Relaxed structures from a DFT study of one Cl2 molecule in borophosphosilicate glass with three B and two P to 14 Si (modelled as Si28B6P4O75)

They can include metastable forms, forms that only their symmetry keeps from distorting, and reference structures, such as a clean host or a free molecule. Many lattices were held, and may come from another functional. Learned potentials proposed many of the starting structures, and made any amorphous part.

A cell of the film with one added Cl2 (6 B, 2 Cl, 75 O, 4 P and 28 Si atoms), relaxed in r2SCAN+rVV10:
115
Lattice="11.586 -0.1033 0.2494 -0.1051 11.793 0.2544 0.2481 0.2535 11.7058" pbc="T T T"
O 6.389 7.205 0.347
O -0.038 9.439 0.296
Si 7.375 2.205 0.408
O 8.467 0.982 0.451
O 2.205 8.457 0.519
O 0.41 6.448 0.728
Si 1.972 6.838 0.652
O 9.679 7.606 0.704
O 5.989 1.567 0.981
O 1.749 10.853 1.094
O 7.773 3.462 1.331
Si 5.386 10.208 1.315
O 6.993 10.52 1.319
Si 10.529 6.556 1.597
B 5.854 7.524 1.559
O 9.671 5.242 1.842
O 5.144 8.684 1.755
O 11.54 0.763 1.926
O 2.784 6.218 1.915
Si 1.349 0.1 1.984
O 2.533 1.183 2.099
Si 5.537 0.92 2.395
Si 8.867 3.965 2.4
O 4.759 11.252 2.38
O 9.893 2.737 2.576
O 6.006 6.71 2.641
Si 10.432 1.277 2.99
Cl 8.374 8.781 2.988
O 9.278 0.127 3.107
O 10.864 7.185 3.085
O 1.416 8.651 3.147
B 3.156 1.671 3.202
O 4.499 1.89 3.151
O 6.777 0.798 3.402
Si 2.735 5.97 3.52
P 0.489 7.675 3.716
O 0.975 11.204 3.66
O 8.13 4.369 3.784
O 2.815 4.439 3.978
O 1.227 6.34 4.062
Si 8.036 0.172 4.16
Si 5.516 7.009 4.176
O 3.908 6.792 4.257
O 2.501 1.976 4.362
O 10.969 1.506 4.527
Cl 8.639 7.743 4.649
O 5.794 8.513 4.696
B 1.563 10.869 4.823
O 2.9 11.018 5.037
O 6.296 5.911 5.069
O 7.624 10.522 5.061
Si 2.915 3.332 5.151
Si 7.452 4.788 5.189
O 8.475 1.218 5.324
O 11.407 7.952 5.306
O 4.414 3.404 5.717
Si 6.415 9.636 5.68
Si 9.962 1.639 5.788
O 0.76 10.414 5.841
O 6.779 3.495 5.88
O 5.299 10.764 5.967
O 8.644 5.295 6.209
B 5.584 2.988 6.287
Si 0.27 8.97 6.324
O 10.02 3.099 6.447
O 1.871 3.452 6.393
Si 3.758 10.832 6.406
O 10.394 0.562 6.927
O 6.885 8.89 7.044
O 3.638 0.296 7.124
O 1.422 8.204 7.135
O 3.422 9.479 7.191
O 5.58 2.054 7.277
Si 9.451 4.361 7.275
O 10.529 8.995 7.451
B 2.619 8.533 7.714
O 0.893 1.342 7.77
Si 1.726 2.752 7.851
O 10.774 5.104 7.919
Si 4.349 1.378 8.09
P 11.017 0.771 8.35
O 3.169 2.421 8.477
O 8.448 3.953 8.45
Si 7.162 9.325 8.573
O 8.56 10.148 8.666
O 0.857 3.706 8.821
O 3.055 7.825 8.785
Si 10.114 9.763 8.794
O 3.662 5.258 8.852
O 1.105 6.109 8.926
O 5.891 4.389 8.965
O 5.912 10.24 9.031
O 11.06 11.076 9.05
O 10.272 1.624 9.264
P 11.587 4.901 9.265
B 4.97 5.348 9.265
O 4.973 0.762 9.435
Si 2.638 6.405 9.41
Si 7.396 4.224 9.622
O 7.337 8.07 9.573
O 5.309 6.46 10.001
O 10.427 8.809 10.056
Si 5.754 11.329 10.216
O 7.715 5.606 10.424
O 2.045 10.389 10.362
O 10.78 4.917 10.472
Si 6.773 6.915 10.548
O 7.361 2.973 10.62
O 7.275 11.739 10.622
O 2.751 6.403 11.012
O 5.054 10.694 11.531
Si 10.358 9.199 11.616
P 1.719 10.008 11.727
O 9.434 10.512 11.765
Si 8.197 11.53 11.939

A cell of the film with one added Cl2 (6 B, 2 Cl, 75 O, 4 P and 28 Si atoms), relaxed in r2SCAN+rVV10:
115
Lattice="11.586 -0.1033 0.2494 -0.1051 11.793 0.2544 0.2481 0.2535 11.7058" pbc="T T T"
O -0.004 9.502 0.233
Si 7.36 2.281 0.271
O 6.4 7.16 0.309
O 8.458 1.074 0.354
O 2.242 8.491 0.371
Si 1.866 6.914 0.635
O 0.289 6.651 0.828
O 6.005 1.683 0.958
O 9.578 7.838 0.971
O 1.817 10.876 1.046
O 7.904 3.56 1.065
Si 5.427 10.238 1.266
O 7.024 10.578 1.3
B 5.905 7.536 1.515
O 5.214 8.708 1.713
Si 10.429 6.695 1.753
O 11.61 0.744 1.887
O 9.668 5.309 1.869
O 2.673 6.258 1.896
Si 1.426 0.1 1.957
O 2.593 1.207 2.065
Si 5.569 0.966 2.345
Si 8.898 3.95 2.258
O 4.781 11.304 2.301
O 9.935 2.731 2.498
O 6.109 6.729 2.592
O 1.219 8.699 2.756
O 9.3 0.102 2.921
Si 10.457 1.254 2.899
B 3.194 1.703 3.177
O 4.539 1.909 3.159
O 6.827 0.801 3.324
O 10.692 7.206 3.31
O 7.979 4.213 3.548
Si 2.671 6.035 3.512
P 0.438 7.867 3.664
O 1.099 11.214 3.656
Si 8.07 0.042 3.981
O 2.575 4.512 4.012
O 1.272 6.634 4.147
Si 5.588 6.929 4.123
O 3.982 6.695 4.171
O 2.494 2.008 4.313
O 10.956 1.366 4.461
O 5.844 8.416 4.672
O 7.659 10.308 4.675
B 1.694 11.017 4.847
Si 7.434 4.587 5.007
O 6.413 5.847 4.988
O 3.043 11.047 4.999
Si 2.791 3.372 5.14
O 11.53 8.423 5.207
O 8.516 0.896 5.291
Si 6.46 9.623 5.533
O 6.655 3.333 5.639
O 4.291 3.492 5.702
Cl 8.942 7.618 5.731
Si 9.985 1.37 5.757
O 5.417 10.832 5.792
O 8.738 4.864 5.924
O 0.928 10.705 5.951
B 5.467 2.971 6.179
Si 0.426 9.231 6.338
O 1.75 3.388 6.389
Si 3.912 10.827 6.363
O 10.035 2.79 6.473
O 10.457 0.342 6.933
O 1.584 8.323 6.967
O 6.837 9.041 6.986
O 3.67 9.418 7.115
O 3.716 0.213 7.153
O 5.499 2.08 7.204
Si 9.451 4.112 7.163
Cl 8.742 7.058 7.608
B 2.763 8.548 7.624
O 10.767 9.174 7.57
O 10.791 4.866 7.768
O 0.844 1.308 7.853
Si 1.668 2.722 7.869
Si 4.334 1.383 8.083
O 8.355 3.916 8.309
P 10.954 0.756 8.374
O 3.127 2.394 8.439
Si 7.092 9.425 8.523
O 1.028 6.122 8.738
O 3.042 7.824 8.74
O 8.562 10.099 8.656
O 5.803 4.449 8.828
O 3.549 5.256 8.846
O 0.875 3.701 8.883
Si 10.117 9.78 8.898
O 5.906 10.45 8.906
O 10.142 1.712 9.113
P 11.545 4.873 9.155
B 4.856 5.339 9.247
O 10.953 11.14 9.286
Si 2.52 6.424 9.355
O 4.981 0.883 9.468
Si 7.315 4.268 9.468
O 7.021 8.206 9.575
O 5.176 6.381 10.092
O 7.664 5.701 10.182
O 10.326 8.785 10.159
Si 5.764 11.423 10.185
O 10.696 4.989 10.327
O 2.062 10.489 10.296
O 7.243 3.04 10.499
Si 6.652 6.938 10.486
O 7.293 11.785 10.591
O 2.495 6.416 10.965
O 5.096 10.705 11.475
Si 10.335 9.285 11.701
P 1.75 10.064 11.652
O 9.483 10.644 11.764
Si 8.209 11.601 11.917

A cell of the film (6 B, 75 O, 4 P and 28 Si atoms), relaxed in r2SCAN+rVV10:
113
Lattice="11.586 -0.1033 0.2494 -0.1051 11.793 0.2544 0.2481 0.2535 11.7058" pbc="T T T"
Si 7.207 2.282 0.406
O -0.023 9.621 0.425
O 8.326 1.099 0.451
O 2.177 8.537 0.589
Si 1.81 6.944 0.689
O 0.226 6.685 0.822
O 5.827 1.642 0.987
O 9.561 7.941 1.107
Si 5.38 10.22 1.219
O 1.859 10.937 1.168
O 7.633 3.521 1.336
O 6.977 10.546 1.276
B 5.889 7.571 1.399
O 0.081 0.981 1.64
O 9.495 5.329 1.636
Si 10.35 6.665 1.738
O 5.137 8.689 1.655
O 2.608 6.264 1.928
Si 1.426 0.182 2.046
O 2.621 1.248 2.224
Si 8.843 4.003 2.282
O 4.726 11.236 2.3
Si 5.522 0.881 2.385
O 9.918 2.8 2.353
O 6.075 6.705 2.438
O 9.384 0.164 2.926
Si 10.477 1.376 2.863
O 0.857 8.728 3.05
O 6.869 0.726 3.232
B 3.234 1.667 3.359
O 4.589 1.77 3.359
O 10.599 6.867 3.363
Si 2.676 6.041 3.532
O 0.986 11.298 3.716
O 8.278 4.346 3.754
P 0.223 7.657 3.816
Si 8.133 0.078 3.954
O 2.67 4.507 4.004
Si 5.605 6.971 3.986
O 3.997 6.758 4.122
O 1.258 6.542 4.188
O 10.925 1.621 4.424
O 2.563 2.02 4.494
O 5.951 8.456 4.49
O 7.751 10.353 4.685
B 1.548 10.833 4.849
O 6.453 5.947 4.885
O 2.901 10.882 5.032
Si 7.536 4.779 5.116
O 8.501 1.008 5.236
Si 2.881 3.443 5.203
O 11.194 7.925 5.438
Si 6.539 9.599 5.452
Si 9.941 1.563 5.711
O 6.768 3.505 5.742
O 4.394 3.633 5.722
O 5.397 10.711 5.743
O 0.723 10.351 5.839
B 5.558 3.07 6.186
O 8.661 5.258 6.204
Si 3.888 10.726 6.315
O 9.878 2.993 6.417
O 1.842 3.532 6.449
Si 0.338 8.887 6.373
O 10.486 0.497 6.822
O 1.663 8.103 6.83
O 7.039 8.945 6.847
O 3.756 0.169 7.056
O 5.543 2.068 7.105
O 3.662 9.35 7.125
Si 9.39 4.265 7.269
B 2.764 8.446 7.578
O 0.902 1.341 7.754
O 10.838 8.839 7.78
Si 1.735 2.747 7.868
O 10.745 4.933 7.921
Si 4.394 1.334 7.977
P 11.014 0.77 8.277
O 3.197 2.343 8.395
O 8.339 3.9 8.419
Si 7.242 9.297 8.41
O 8.669 10.04 8.61
O 2.991 7.821 8.761
O 0.909 3.679 8.901
O 5.788 4.43 8.908
O 3.542 5.256 8.94
O 1.008 6.107 8.864
O 6.03 10.252 8.897
Si 10.206 9.722 8.951
O 10.218 1.676 9.093
O 11.052 11.115 9.093
O 5.084 0.765 9.31
P 11.556 4.832 9.271
B 4.864 5.36 9.29
O 7.274 7.968 9.319
Si 2.511 6.433 9.421
Si 7.287 4.228 9.572
O 5.225 6.457 10.043
Si 5.841 11.32 10.103
O 10.374 8.88 10.318
O 7.657 5.607 10.354
Si 6.737 6.933 10.427
O 2.033 10.473 10.431
O 10.757 4.864 10.481
O 7.184 3.016 10.611
O 7.341 11.738 10.558
O 2.52 6.5 11.025
O 5.105 10.693 11.409
Si 10.337 9.39 11.85
P 1.729 10.114 11.807
O 6.7 7.613 11.882
O 9.51 10.76 11.862
Si 8.171 11.627 11.946

A cell of the film with one added Cl2 (6 B, 2 Cl, 75 O, 4 P and 28 Si atoms), relaxed in r2SCAN+rVV10:
115
Lattice="11.5217 0.0742 -0.0318 0.0749 11.6752 -0.374 -0.0308 -0.3733 11.58" pbc="T T T"
O 1.999 3.385 0.216
Si 8.482 8.118 0.25
O 6.292 11.08 0.244
O 1.944 6.58 0.314
O 4.266 7.685 0.307
O 3.742 10.444 0.304
Si 7.153 0.718 0.401
Si 3.593 3.632 0.351
O 3.987 5.208 0.439
Si 0.258 0.765 0.473
O 9.145 9.559 0.486
P 3.427 6.617 0.817
O 11.101 11.331 0.841
O 8.574 0.457 1.112
O 9.491 5.111 1.099
O 6.45 1.974 1.165
Si 5.024 10.783 1.206
Si 9.584 10.912 1.229
B 1.143 3.211 1.281
O 0.38 2.091 1.393
O 4.066 2.977 1.745
O 8.252 7.387 1.687
Si 5.237 1.993 2.239
Cl 1.682 9.294 2.188
O 1.112 4.155 2.265
Si 8.811 5.977 2.281
O 5.412 9.689 2.339
O 4.643 0.499 2.391
O 3.233 6.597 2.38
Cl 0.237 7.956 2.475
O 9.477 10.714 2.827
O 7.56 5.191 2.936
O 9.987 6.264 3.351
O 5.312 5.467 3.48
O 5.72 2.533 3.693
B 6.607 5.827 3.693
Si 3.798 5.892 3.737
B 5.314 9.784 3.704
Si 1.441 4 3.842
O 2.903 4.622 4.124
O 11.348 0.479 4.156
O 1.535 2.433 4.199
O 4.198 10.358 4.248
Si 10.291 11.07 4.174
O 6.965 6.825 4.535
O 6.31 9.337 4.51
O 0.335 4.798 4.699
Si 10.545 5.812 4.798
O 10.992 9.761 4.829
Si 0.952 1.184 5.03
O 3.635 6.961 4.984
O 6.898 0.975 5.181
P 5.739 2.043 5.177
O 8.729 8.602 5.246
O 4.43 1.215 5.321
Si 7.17 8.223 5.286
Si 3.733 11.492 5.282
O 2.106 0.138 5.422
O 9.365 4.983 5.507
O 10.936 7.168 5.595
O 9.226 -0.017 5.679
Si 10.262 8.633 5.734
Si 8.164 1.045 6.248
O 8.788 2.522 6.217
O 5.905 3.09 6.168
O 0.247 1.764 6.358
P 4.139 6.609 6.443
O 5.313 5.748 6.494
Si 9.19 3.982 6.768
O 3.993 11.042 6.803
O 6.795 8.201 6.867
O 4.406 8.005 7.095
O 2.889 6.007 7.176
O 10.388 9.065 7.282
O 1.777 3.642 7.366
Si 0.385 2.862 7.515
O 10.669 3.953 7.469
O 7.594 0.535 7.653
O 8.114 4.643 7.746
B 5.716 8.023 7.672
Si 2.744 4.678 8.132
O 10.894 -0.166 8.534
O 4.811 1.375 8.543
O 4.128 3.967 8.461
Si 10.243 10.064 8.517
O 6.023 10.692 8.483
Si 4.535 -0.218 8.61
Si 7.477 11.414 8.664
O 9.422 1.86 8.912
O 0.42 1.99 8.923
O 8.693 10.346 8.879
O 5.793 7.881 9.003
Si 4.979 2.828 9.221
Si 7.545 4.525 9.245
P 10.678 1.213 9.263
O 6.503 3.302 9.368
O 3.58 11.041 9.401
O 2.057 5.142 9.506
O 6.809 5.883 9.705
O 11.091 9.477 9.751
B 6.58 7.213 9.897
O 0.531 7.264 9.903
B 0.681 8.614 9.97
O 8.829 4.308 10.211
O 1.911 9.143 10.207
O 7.287 0.62 10.401
Si 1.075 5.889 10.526
Si 2.753 10.448 10.647
O 4.336 2.619 10.701
O 10.801 0.906 10.767
O 11.35 4.993 10.83
O 9.466 6.781 11.001
O 7.107 7.904 10.953
Si 9.773 5.19 11.153
O 1.666 -0.068 11.528

A cell of the film with one added Cl2 (6 B, 2 Cl, 75 O, 4 P and 28 Si atoms), relaxed in r2SCAN+rVV10:
115
Lattice="11.5217 0.0742 -0.0318 0.0749 11.6752 -0.374 -0.0308 -0.3733 11.58" pbc="T T T"
O 1.742 0.313 -0.005
O 2.004 3.372 0.203
Si 3.598 3.62 0.33
O 4.249 7.683 0.344
Si 8.504 8.125 0.256
O 3.778 10.403 0.262
O 6.324 11.08 0.265
Si 7.157 0.729 0.383
O 3.974 5.203 0.351
O 1.923 6.59 0.356
Si 0.285 0.755 0.481
O 9.192 9.558 0.475
P 3.428 6.589 0.822
O 11.143 11.314 0.866
O 8.622 0.477 1.002
O 9.515 5.122 1.088
O 6.47 1.977 1.169
Si 5.027 10.781 1.191
Si 9.595 10.935 1.188
B 1.14 3.215 1.266
O 0.363 2.104 1.371
O 4.08 3.01 1.74
O 8.29 7.401 1.698
Si 5.234 1.995 2.216
O 1.116 4.164 2.247
O 4.607 0.514 2.329
Si 8.874 5.998 2.285
O 5.416 9.704 2.338
O 3.285 6.489 2.385
O 9.392 10.795 2.781
O 7.644 5.199 2.96
O 10.063 6.288 3.331
O 5.368 5.289 3.414
O 5.726 2.503 3.671
Si 3.875 5.76 3.726
B 6.626 5.751 3.684
B 5.313 9.825 3.701
Si 1.434 3.991 3.826
Cl 1.78 8.644 3.773
O 2.923 4.539 4.125
Si 10.208 11.079 4.141
O 11.329 0.43 4.163
O 1.46 2.42 4.154
O 4.263 10.524 4.216
O 6.238 9.284 4.527
O 6.835 6.755 4.566
O 0.37 4.821 4.704
O 10.816 9.714 4.741
Si 10.561 5.812 4.786
Si 0.908 1.186 5.021
O 3.856 6.791 5.002
O 6.831 0.988 5.239
P 5.723 2.104 5.176
O 8.651 8.494 5.201
Si 7.092 8.159 5.289
O 2.103 0.202 5.432
O 4.378 1.351 5.385
O 9.379 4.956 5.469
O 10.895 7.157 5.623
Si 3.66 -0.091 5.661
O 9.171 0.006 5.654
Si 10.167 8.598 5.707
Cl 1.936 8.905 5.723
O 5.94 3.206 6.094
Si 8.127 1.057 6.265
O 0.189 1.783 6.334
O 8.753 2.529 6.25
P 4.222 6.524 6.512
Si 9.172 4 6.76
O 5.417 5.726 6.751
O 4 11.077 6.789
O 6.776 8.19 6.883
O 2.915 5.927 7.139
O 4.398 7.954 7.13
O 10.277 9.083 7.239
O 1.744 3.624 7.392
Si 0.347 2.854 7.514
O 10.641 3.955 7.484
O 7.602 0.518 7.672
O 8.113 4.692 7.735
B 5.711 8 7.702
Si 2.731 4.645 8.146
O 10.832 -0.169 8.49
O 4.859 1.367 8.537
O 4.097 3.911 8.481
Si 10.196 10.06 8.494
O 6.009 10.665 8.476
Si 4.538 -0.217 8.603
Si 7.452 11.401 8.674
O 0.393 1.961 8.907
O 8.665 10.34 8.929
O 9.396 1.86 8.982
O 5.8 7.907 9.038
Si 4.997 2.812 9.231
Si 7.545 4.556 9.235
P 10.655 1.191 9.266
O 6.507 3.328 9.355
O 3.563 11.058 9.381
O 2.079 5.166 9.518
O 6.817 5.904 9.731
O 11.085 9.467 9.694
B 6.585 7.231 9.925
O 0.544 7.27 9.908
B 0.676 8.622 9.948
O 8.833 4.324 10.195
O 1.895 9.168 10.199
O 7.221 0.638 10.381
Si 1.085 5.898 10.538
Si 2.768 10.452 10.643
O 4.362 2.573 10.711
O 10.838 0.827 10.751
O 11.358 4.995 10.815
O 9.479 6.789 10.994
O 7.115 7.917 10.984
Si 9.781 5.197 11.14

A cell of the film with one added Cl2 (6 B, 2 Cl, 75 O, 4 P and 28 Si atoms), relaxed in r2SCAN+rVV10:
115
Lattice="11.5217 0.0742 -0.0318 0.0749 11.6752 -0.374 -0.0308 -0.3733 11.58" pbc="T T T"
O 5.764 11.404 -0.048
Si 8.675 7.984 0.157
Si 6.988 0.713 0.316
Si 11.516 0.986 0.332
O 2.256 3.28 0.276
O 3.228 10.902 0.396
Si 3.732 3.93 0.52
O 1.58 6.604 0.588
O 9.419 9.334 0.603
O 3.75 5.541 0.749
O 10.914 11.498 0.824
O 8.227 0.034 1.073
O 9.358 4.898 1.116
Si 4.641 11.159 1.109
O 6.565 2.027 1.19
O 3.603 8.063 1.156
Si 9.509 10.805 1.241
O 0.366 2.188 1.272
B 1.318 3.162 1.27
P 2.962 6.776 1.307
O 8.121 7.236 1.489
O 4.357 3.384 1.89
O 5.167 10.038 2.117
Si 8.668 5.879 2.216
Si 5.37 2.214 2.276
O 1.392 4.045 2.301
O 4.499 0.854 2.362
O 2.68 6.465 2.818
O 9.46 10.723 2.846
O 7.351 5.188 2.867
O 9.846 6.255 3.262
B 5.48 9.929 3.43
O 5.117 5.644 3.478
B 6.449 5.894 3.631
O 5.925 2.617 3.748
O 6.681 9.361 3.73
Si 1.494 3.929 3.909
Si 3.634 5.883 4.018
Si 10.301 10.983 4.192
O 11.337 0.435 4.27
O 1.475 2.369 4.271
O 4.632 10.346 4.42
O 2.91 4.511 4.454
O 0.301 4.796 4.534
O 6.898 6.869 4.456
Si 10.484 5.754 4.661
O 11.043 9.631 4.705
Si 7.192 8.379 4.896
O 2.273 -0.037 5.11
O 6.913 0.844 5.106
Si 1.068 1.03 5.052
O 8.76 8.538 5.126
O 4.466 1.286 5.227
P 5.845 2.007 5.181
Si 3.88 11.508 5.215
O 9.359 4.829 5.341
O 3.564 6.965 5.257
O 9.298 11.452 5.378
O 10.884 7.068 5.536
Si 10.273 8.558 5.651
O 8.854 2.341 6.017
Si 8.159 0.904 6.202
O 6.068 2.942 6.27
O 6.44 8.769 6.261
O 5.315 5.649 6.523
O 0.65 1.45 6.554
Si 9.288 3.789 6.575
P 4.18 6.555 6.659
O 3.956 11.262 6.802
O 10.802 3.73 7.171
O 10.365 9.079 7.176
O 2.922 6.008 7.428
O 4.571 7.889 7.374
B 5.974 8.145 7.365
O 7.45 0.476 7.577
Si 0.504 2.696 7.555
O 1.829 3.59 7.572
O 8.313 4.459 7.641
Si 2.766 4.649 8.332
O 10.941 11.433 8.345
O 6.805 7.814 8.359
O 4.205 4.01 8.535
Si 10.152 9.982 8.48
O 5.895 10.734 8.535
O 9.347 1.77 8.611
Si 7.39 11.396 8.615
Si 4.415 -0.143 8.675
O 8.595 10.304 8.772
O 4.701 1.434 8.877
O 0.3 1.971 9.027
Si 7.757 4.375 9.134
P 10.527 1.201 9.246
Si 5.068 2.926 9.347
O 6.629 3.247 9.272
O 3.356 11.039 9.332
B 7.16 7.169 9.505
O 7.176 5.816 9.574
O 10.885 9.214 9.692
O 2.128 5.03 9.768
O 0.547 7.112 9.914
B 0.546 8.478 9.969
Cl 4.319 6.828 10.095
O 8.988 4.088 10.151
O 1.705 9.14 10.246
O 7.317 0.626 10.349
Cl 4.821 8.703 10.331
O 7.561 7.932 10.58
Si 2.424 10.56 10.555
Si 1.026 5.781 10.677
O 10.387 1.106 10.79
O 4.634 3.108 10.897
O 11.409 4.736 10.931
O 1.213 0.015 11.107
O 9.669 6.554 11.063
Si 9.826 4.944 11.21

A cell of the film with one added Cl2 (6 B, 2 Cl, 75 O, 4 P and 28 Si atoms), relaxed in r2SCAN+rVV10:
115
Lattice="11.5217 0.0742 -0.0318 0.0749 11.6752 -0.374 -0.0308 -0.3733 11.58" pbc="T T T"
O 1.574 0.684 0.092
O 1.975 3.491 0.33
Si 8.618 8.087 0.315
O 6.036 11.062 0.34
Si 6.98 0.629 0.437
O 3.429 10.623 0.389
Si 0.045 0.954 0.473
Si 3.558 3.753 0.51
O 1.955 6.809 0.487
O 4.321 7.781 0.454
O 3.911 5.335 0.612
O 9.298 9.51 0.61
P 3.432 6.758 1.034
O 11.028 11.522 0.97
O 8.404 0.323 1.116
O 11.502 2.5 1.091
O 9.653 5.08 1.12
O 6.373 1.938 1.202
B 0.925 3.407 1.213
Si 4.725 10.889 1.288
Si 9.547 10.937 1.305
O 8.368 7.327 1.731
O 4.064 3.08 1.876
O 0.833 4.286 2.249
Si 5.212 2.058 2.327
Si 8.94 5.907 2.303
O 4.861 9.757 2.408
O 4.526 0.607 2.519
O 3.3 6.815 2.569
O 7.658 5.099 2.865
O 9.438 10.781 2.904
O 5.365 5.54 3.092
O 10.064 6.171 3.416
B 6.636 5.74 3.511
B 5.322 9.777 3.685
O 5.798 2.595 3.755
Si 1.37 4.042 3.752
Si 3.949 5.842 3.837
O 2.802 4.717 3.865
O 6.514 9.165 3.917
O 1.487 2.446 4.007
Si 10.294 11.047 4.245
O 11.323 0.496 4.275
O 6.904 6.626 4.525
O 4.641 10.379 4.704
O 0.372 4.719 4.818
O 11.019 9.686 4.771
Si 1.074 1.185 4.926
Si 10.585 5.737 4.873
Si 7.214 8.149 4.933
O 8.793 8.395 4.937
O 2.289 0.127 5.022
O 6.979 0.92 5.123
O 3.84 7.043 5.096
P 5.89 2.059 5.222
O 4.527 1.341 5.431
O 4.677 4.909 5.418
O 9.294 11.507 5.432
O 9.41 4.916 5.606
O 10.992 7.114 5.63
Si 10.242 8.545 5.625
Si 3.741 -0.068 5.688
O 8.936 2.379 6.218
Si 8.17 0.962 6.287
O 6.24 3.009 6.265
P 4.277 6.073 6.26
O 0.66 1.715 6.39
O 6.654 8.413 6.427
Si 9.29 3.838 6.812
O 3.65 11.389 6.899
O 3.047 5.787 7.16
O 5.359 6.583 7.223
O 10.093 9.005 7.156
B 6.265 7.63 7.449
O 10.794 3.794 7.464
Si 0.522 2.724 7.621
O 7.46 0.516 7.658
O 1.894 3.521 7.803
O 8.209 4.467 7.82
Cl 3.305 8.639 7.972
O 10.724 11.394 8.071
Si 2.871 4.663 8.35
Si 9.958 9.965 8.419
O 5.76 10.72 8.447
O 4.335 4.088 8.623
Si 7.246 11.362 8.643
Si 4.326 -0.07 8.689
O 4.797 1.479 8.706
O 6.757 7.843 8.677
O 8.429 10.262 8.813
O 9.321 1.84 8.887
O 0.334 1.76 8.953
P 10.518 1.08 9.218
Si 7.716 4.401 9.35
Si 5.068 2.885 9.425
O 3.383 11.292 9.521
O 6.627 3.237 9.584
O 2.251 5.335 9.66
O 10.725 9.292 9.652
O 7 5.782 9.812
B 6.986 7.142 9.829
Cl 3.877 7.969 9.828
O 0.646 7.401 9.978
B 0.449 8.747 9.997
O 9.061 4.255 10.239
O 1.443 9.609 10.31
O 7.105 0.505 10.429
Si 1.204 6.059 10.639
O 10.581 0.665 10.701
Si 2.491 10.745 10.741
O 4.337 2.765 10.865
O 0.009 4.996 10.907
O 7.279 7.865 10.958
O 9.605 6.765 11.052
Si 9.947 5.184 11.194

A cell of the film with one added Cl2 (6 B, 2 Cl, 75 O, 4 P and 28 Si atoms), relaxed in r2SCAN+rVV10:
115
Lattice="11.4951 -0.2187 0.25 -0.2227 11.9696 -0.2084 0.2532 -0.2089 11.893" pbc="T T T"
B 1.714 1.557 0.168
O 1.971 2.895 0.332
O 4.831 7.089 0.259
O 6.545 5.202 0.585
Cl 10.573 5.808 0.572
O 3.924 4.643 0.65
O 11.25 10.204 0.813
O 5.268 9.584 0.939
O 1.094 0.834 1.149
O 4.523 1.342 1.124
O 8.575 3.575 1.133
Si 5.077 5.71 1.054
Si 2.734 3.823 1.407
Si 0.624 11.351 1.587
O 2.014 10.667 2.044
Cl 9.764 6.829 2.068
O 1.748 4.834 2.158
B 4.419 2.003 2.338
O 6.373 11.566 2.311
Si 5.678 10.12 2.397
O 7.886 1.691 2.536
O 3.442 2.904 2.549
P 8.473 3.138 2.61
O 5.048 5.949 2.642
O 9.998 2.837 2.91
O 6.753 9.139 3.135
O 11.181 11.218 3.139
Si 6.69 0.951 3.347
O 5.327 1.794 3.322
O 4.35 10.333 3.261
O 7.764 4.021 3.521
O 8.642 10.533 3.526
Si 2.786 10.628 3.477
Si 1.491 5.407 3.637
O 1.93 6.963 3.658
B 7.989 9.33 3.704
O 0.565 2.377 3.907
Si 9.937 11.303 4.121
O 11.41 5.129 4.188
Si 5.16 6.322 4.206
P 10.622 2.271 4.274
O 2.782 0.12 4.36
O 8.578 8.335 4.441
O 2.247 9.426 4.417
O 9.829 0.942 4.534
O 4.301 7.678 4.492
O 6.672 6.565 4.634
Si 2.708 7.907 4.708
O 2.271 4.621 4.814
O 7.081 0.792 4.922
O 4.585 5.129 5.124
O 9.14 5.827 5.178
O 10.038 3.255 5.349
Si 8.065 7.01 5.253
Si 10.398 4.883 5.401
B 3.436 4.528 5.53
O 10.254 10.675 5.567
B 2.758 0.44 5.692
O 2.198 1.585 6.168
O 2.326 7.477 6.216
P 6.294 0.848 6.285
O 5.096 1.665 6.294
O 5.8 11.296 6.343
O 2.999 11.448 6.353
O 3.427 3.877 6.725
O 11.057 5.196 6.829
O 7.913 7.396 6.814
O 8.024 10.17 7.002
Si 9.558 10.707 7.021
O 7.38 1.267 7.322
Si 2.417 2.741 7.276
Si 6.475 10.329 7.464
O 0.981 3.432 7.613
O 5.585 9.001 7.59
B 2.556 11.376 7.628
O 9.79 0.296 7.706
Si 2.155 7.383 7.816
O 1.221 11.148 7.832
Si 0.371 4.896 7.886
O 10.409 9.75 7.994
O 1.531 5.959 8.234
O 1.123 8.547 8.245
Si 8.696 1.326 8.296
Si 7.763 6.835 8.311
O 9.166 2.848 8.351
O 8.406 5.365 8.378
Si 0.367 9.94 8.44
O 3.599 7.547 8.524
O 2.955 2.149 8.683
O 6.187 6.76 8.728
O 3.387 11.594 8.691
Si 5.116 7.988 8.786
O 6.413 11.04 8.896
Si 9.205 4.232 9.194
O 10.772 4.619 9.348
O 8.533 7.869 9.307
Si 3.414 1.016 9.724
O 8.359 0.837 9.808
O 0.122 10.216 10.027
Si 7.354 11.48 10.122
O 5.263 8.684 10.254
O 4.819 1.415 10.394
O 8.358 10.273 10.491
O 8.469 4.065 10.607
Si 8.585 8.678 10.706
O 2.31 0.742 10.886
O 1.037 8.196 11.293
O 10.033 8.5 11.422
P 11.52 9.014 11.498
O 6.646 -0.086 11.577
Si 5.72 1.237 11.71
O 7.433 8.072 11.661
Si 5.81 8.244 11.721
O 6.684 2.508 11.819
Si 7.664 3.76 11.945
